ScZn2Se3F (P-6m2)

ScZn2Se3F was derived from ScZn2Te3F (P-6m2; itself a randomly generated crystal) by replacing Te by Se.

How was it computed?
Structure relaxed by PBEsol in the program Quantum ESPRESSO. Also run on that structure: LAK (VASP). Relaxed separately: the machine-learned potential PET-MAD-S 1.6.

Computing times, on virtual CPUs of a shared server
Method | k-points | One run
PBEsol (Quantum ESPRESSO) | 11×11×4 | 3.5 min on 2 CPUs
LAK (VASP) | 11×11×4 | not given
PET-MAD-S 1.6 | n/a | under 1 s on 1 CPU
One run is the wall time to compute the 7-atom cell from scratch, at fixed geometry with those k-points, plus any analysis of its bands, orbitals and charges, which differs between methods.

A machine-learned potential finds that this structure, once disturbed, distorts and gains at least 185 meV per atom.

Where are the atoms?
data_ScZn2Se3F
_symmetry_space_group_name_H-M 'P-6m2'
_symmetry_Int_Tables_number 187
_cell_length_a 3.729
_cell_length_b 3.729
_cell_length_c 9.926
_cell_angle_alpha 90
_cell_angle_beta 90
_cell_angle_gamma 120
loop_
_atom_site_label
_atom_site_fract_x
_atom_site_fract_y
_atom_site_fract_z
F1 0 0 0.5
Sc1 0.6667 0.3333 0.5
Zn1 0 0 0.1537
Se1 0.3333 0.6667 0.3019
Se2 0.6667 0.3333 0

What does the calculation predict?
Property | Method and value
Band gap (eV) | PBEsol gives 0.93, LAK gives 1.57
Formation energy (eV/atom) | PBEsol gives −1.322, PET-MAD-S 1.6 gives −1.505
Volume per atom (Å³) | PBEsol gives 17.07, PET-MAD-S 1.6 gives 17.62
Bulk modulus (GPa) | PET-MAD-S 1.6 gives 90
Harmonic-mean electron mass (m_e) | PBEsol gives 0.404
Harmonic-mean hole mass (m_e) | PBEsol gives 0.45

In PBEsol the gap is indirect; the valence edge is mainly Se p; the conduction edge is mainly Zn s and Sc d.

What is known of its stability?
At 0 K, PET-MAD-S 1.6 finds no imaginary vibration in a supercell of 28 atoms.